Relaxed structures: Fm-3m HoN(100) on R-3c Al2O3(0001)

5 cells of HoN(100) on 3 of Al2O3(0001), with [001] along [1-210]; the film is strained by +1.9% and −2.0% in the plane and +0.3% along its normal. The learned potential PET-MAD placed the film on the substrate, for up to three pairs of terminations. DFT then relaxed up to 6 Å on each side of the interface, with the rest of the substrate held and the rest of the film rigid, and the same atoms of each slab alone.

The interface (48 Al, 50 Ho, 50 N and 72 O atoms), relaxed in r2SCAN+rVV10:
220
Lattice="4.7491 0 0 -2.3745 12.3384 0 0 0 53.76" pbc="T T F"
Al 0.001 2.742 6.969
Al 2.375 6.855 6.969
Al 0.001 10.968 6.969
O 3.249 0.062 7.162
O 0.804 1.268 7.162
O 3.071 2.781 7.162
O 0.875 4.175 7.162
O 3.178 5.381 7.162
O 0.697 6.894 7.162
O -1.5 8.288 7.162
O 0.804 9.494 7.162
O -1.678 11.007 7.162
Al 2.375 1.37 8.045
Al 0 5.483 8.045
Al 2.375 9.595 8.045
Al 0 0 8.308
Al 2.375 4.112 8.308
Al 0 8.225 8.308
O 1.637 0.089 9.309
O 3.853 1.371 9.31
O 1.634 2.649 9.308
O -0.737 4.202 9.309
O 1.478 5.484 9.31
O -0.74 6.762 9.308
O 1.637 8.314 9.309
O -0.896 9.596 9.31
O 1.634 10.875 9.308
Al 0 2.741 10.184
Al 2.375 6.854 10.184
Al 0 10.967 10.184
Al 2.374 1.371 10.64
Al 0 5.484 10.64
Al 2.374 9.597 10.64
O 0.727 1.482 11.486
O 3.295 2.742 11.486
O 0.727 4.001 11.486
O 3.102 5.595 11.486
O 0.92 6.855 11.486
O 3.102 8.114 11.486
O 0.727 9.708 11.486
O -1.454 10.967 11.486
O 0.727 12.227 11.486
Al 0 0 12.324
Al 2.375 4.113 12.324
Al 0 8.226 12.324
Al 0 2.742 12.807
Al 2.374 6.855 12.807
Al 0 10.967 12.807
O 1.454 0 13.645
O 4.022 1.26 13.645
O 1.647 2.853 13.645
O 3.829 4.113 13.645
O 1.647 5.372 13.645
O -0.727 6.966 13.645
O 1.454 8.226 13.645
O -0.727 9.485 13.645
O 1.647 11.079 13.645
Al 2.374 1.371 14.483
Al 0 5.484 14.483
Al 2.374 9.597 14.483
Al 0 0 14.966
Al 2.375 4.113 14.966
Al 0 8.226 14.966
O 3.102 0.111 15.803
O 0.92 1.371 15.803
O 3.102 2.631 15.803
O 0.727 4.224 15.803
O 3.295 5.484 15.803
O 0.727 6.743 15.803
O 3.102 8.337 15.803
O 0.92 9.597 15.803
O -1.647 10.856 15.803
Al 0 2.742 16.642
Al 2.374 6.855 16.642
Al 0 10.967 16.642
Al 2.374 1.371 17.124
Al 0 5.484 17.124
Al 2.374 9.597 17.124
O 4.022 1.482 17.962
O 1.454 2.742 17.962
O -0.727 4.001 17.962
O 1.647 5.595 17.962
O -0.92 6.855 17.962
O 1.647 8.114 17.962
O -0.727 9.708 17.962
O 1.454 10.967 17.962
O -0.727 12.227 17.962
Al 4.742 0.002 18.779
Al 2.353 4.08 18.848
Al 0.024 8.263 18.864
Al 2.394 6.849 19.145
Al -0.006 2.752 19.299
Al -0.013 10.97 19.306
O 3.262 0.008 20.088
O 0.73 1.277 20.083
O 3.096 2.884 20.144
O -1.67 11.036 20.134
O 0.917 4.123 20.155
O 3.123 5.481 20.237
O 0.883 6.929 20.213
O -1.485 8.168 20.216
O 0.723 9.484 20.16
Al 2.336 1.37 21.082
Al 4.706 0.014 21.325
Al 0.053 5.417 21.257
Al 2.402 9.678 21.285
Al 2.416 4.056 21.541
Al 0.043 8.301 21.532
Al 2.408 6.851 21.619
O 1.492 0.156 22.194
O 3.799 1.281 22.189
O -0.713 6.816 22.246
O 1.674 2.664 22.347
O 1.571 5.467 22.309
O 1.661 8.293 22.297
O 1.672 10.999 22.348
O -0.703 4.095 22.381
O -0.76 9.662 22.396
Al 0.014 2.51 22.891
Al 0.013 11.219 22.902
N -0.009 2.199 24.725
N -0.007 11.566 24.735
Ho 2.35 2.17 24.789
Ho 2.347 11.577 24.827
Ho -0.04 4.647 24.853
Ho 2.327 6.906 24.857
N 2.357 4.451 25.045
Ho -0.047 9.159 24.961
N -0.001 6.901 25.102
N 2.346 9.32 25.092
N 2.344 1.917 27.146
Ho -0.025 1.983 27.205
Ho -0.026 11.811 27.229
N 2.344 11.859 27.157
N -0.032 4.42 27.301
Ho 2.345 4.455 27.29
Ho -0.031 6.866 27.349
N 2.346 6.885 27.312
Ho 2.342 9.308 27.327
N -0.036 9.363 27.317
N -0.03 1.951 29.705
Ho 2.345 1.951 29.705
Ho -0.03 4.419 29.705
N 2.345 4.419 29.705
N -0.03 6.887 29.705
Ho 2.345 6.887 29.705
Ho -0.03 9.354 29.705
N 2.345 9.354 29.705
N -0.03 11.822 29.705
Ho 2.345 11.822 29.705
Ho -0.03 1.951 32.134
N 2.345 1.951 32.134
N -0.03 4.419 32.134
Ho 2.345 4.419 32.134
Ho -0.03 6.887 32.134
N 2.345 6.887 32.134
N -0.03 9.354 32.134
Ho 2.345 9.354 32.134
Ho -0.03 11.822 32.134
N 2.345 11.822 32.134
N -0.03 1.951 34.563
Ho 2.345 1.951 34.563
Ho -0.03 4.419 34.563
N 2.345 4.419 34.563
N -0.03 6.887 34.563
Ho 2.345 6.887 34.563
Ho -0.03 9.354 34.563
N 2.345 9.354 34.563
N -0.03 11.822 34.563
Ho 2.345 11.822 34.563
Ho -0.03 1.951 36.992
N 2.345 1.951 36.992
N -0.03 4.419 36.992
Ho 2.345 4.419 36.992
Ho -0.03 6.887 36.992
N 2.345 6.887 36.992
N -0.03 9.354 36.992
Ho 2.345 9.354 36.992
Ho -0.03 11.822 36.992
N 2.345 11.822 36.992
N -0.03 1.951 39.421
Ho 2.345 1.951 39.421
Ho -0.03 4.419 39.421
N 2.345 4.419 39.421
N -0.03 6.887 39.421
Ho 2.345 6.887 39.421
Ho -0.03 9.354 39.421
N 2.345 9.354 39.421
N -0.03 11.822 39.421
Ho 2.345 11.822 39.421
Ho -0.03 1.951 41.849
N 2.345 1.951 41.849
N -0.03 4.419 41.849
Ho 2.345 4.419 41.849
Ho -0.03 6.887 41.849
N 2.345 6.887 41.849
N -0.03 9.354 41.849
Ho 2.345 9.354 41.849
Ho -0.03 11.822 41.849
N 2.345 11.822 41.849
N -0.031 1.951 44.337
Ho 2.345 1.951 44.318
Ho -0.03 4.419 44.318
N 2.344 4.418 44.337
N -0.031 6.886 44.337
Ho 2.345 6.886 44.318
Ho -0.03 9.354 44.318
N 2.344 9.354 44.337
N -0.031 11.821 44.337
Ho 2.345 11.822 44.318
Ho -0.031 1.947 46.715
N 2.344 1.949 46.672
N -0.031 4.416 46.672
Ho 2.344 4.415 46.715
Ho -0.03 6.883 46.715
N 2.344 6.884 46.672
N -0.031 9.352 46.672
Ho 2.344 9.35 46.715
Ho -0.03 11.818 46.715
N 2.343 11.819 46.672

The strained slab of Fm-3m HoN(100) alone (50 Ho and 50 N atoms), relaxed in r2SCAN+rVV10:
100
Lattice="4.7491 0 0 -2.3745 12.3384 0 0 0 35.84" pbc="T T F"
N -0.018 1.961 7.115
Ho 2.357 1.954 7.071
Ho -0.018 4.422 7.071
N 2.357 4.429 7.115
N -0.018 6.897 7.115
Ho 2.357 6.889 7.071
Ho -0.018 9.357 7.071
N 2.356 9.364 7.115
N -0.018 11.832 7.115
Ho 2.357 11.825 7.071
Ho -0.018 1.955 9.428
N 2.357 1.957 9.408
N -0.018 4.425 9.408
Ho 2.357 4.422 9.428
Ho -0.018 6.89 9.428
N 2.356 6.892 9.408
N -0.018 9.36 9.408
Ho 2.356 9.358 9.428
Ho -0.018 11.825 9.428
N 2.357 11.828 9.408
N -0.018 1.956 11.85
Ho 2.357 1.956 11.85
Ho -0.018 4.424 11.85
N 2.357 4.424 11.85
N -0.018 6.892 11.85
Ho 2.357 6.892 11.85
Ho -0.018 9.359 11.85
N 2.357 9.359 11.85
N -0.018 11.827 11.85
Ho 2.356 11.827 11.85
Ho -0.018 1.956 14.278
N 2.357 1.956 14.278
N -0.018 4.424 14.278
Ho 2.357 4.424 14.278
Ho -0.018 6.892 14.278
N 2.357 6.892 14.278
N -0.018 9.359 14.278
Ho 2.357 9.359 14.278
Ho -0.018 11.827 14.278
N 2.356 11.827 14.278
N -0.018 1.956 16.707
Ho 2.357 1.956 16.707
Ho -0.018 4.424 16.707
N 2.357 4.424 16.707
N -0.018 6.892 16.707
Ho 2.357 6.892 16.707
Ho -0.018 9.359 16.707
N 2.357 9.359 16.707
N -0.018 11.827 16.707
Ho 2.356 11.827 16.707
Ho -0.018 1.956 19.136
N 2.357 1.956 19.136
N -0.018 4.424 19.136
Ho 2.357 4.424 19.136
Ho -0.018 6.892 19.136
N 2.357 6.892 19.136
N -0.018 9.359 19.136
Ho 2.357 9.359 19.136
Ho -0.018 11.827 19.136
N 2.356 11.827 19.136
N -0.018 1.956 21.565
Ho 2.357 1.956 21.565
Ho -0.018 4.424 21.565
N 2.357 4.424 21.565
N -0.018 6.892 21.565
Ho 2.357 6.892 21.565
Ho -0.018 9.359 21.565
N 2.357 9.359 21.565
N -0.018 11.827 21.565
Ho 2.356 11.827 21.565
Ho -0.018 1.956 23.994
N 2.357 1.956 23.994
N -0.018 4.424 23.994
Ho 2.357 4.424 23.994
Ho -0.018 6.892 23.994
N 2.357 6.892 23.994
N -0.018 9.359 23.994
Ho 2.357 9.359 23.994
Ho -0.018 11.827 23.994
N 2.356 11.827 23.994
N -0.019 1.955 26.481
Ho 2.357 1.956 26.462
Ho -0.018 4.423 26.462
N 2.356 4.423 26.481
N -0.019 6.891 26.481
Ho 2.357 6.891 26.462
Ho -0.018 9.359 26.462
N 2.356 9.358 26.481
N -0.019 11.826 26.481
Ho 2.357 11.826 26.462
N 2.355 1.953 28.816
N -0.019 4.421 28.816
N 2.355 6.889 28.816
N -0.019 9.357 28.816
N 2.355 11.824 28.816
Ho -0.019 1.952 28.859
Ho 2.356 4.42 28.859
Ho -0.019 6.888 28.859
Ho 2.356 9.355 28.859
Ho -0.019 11.823 28.859
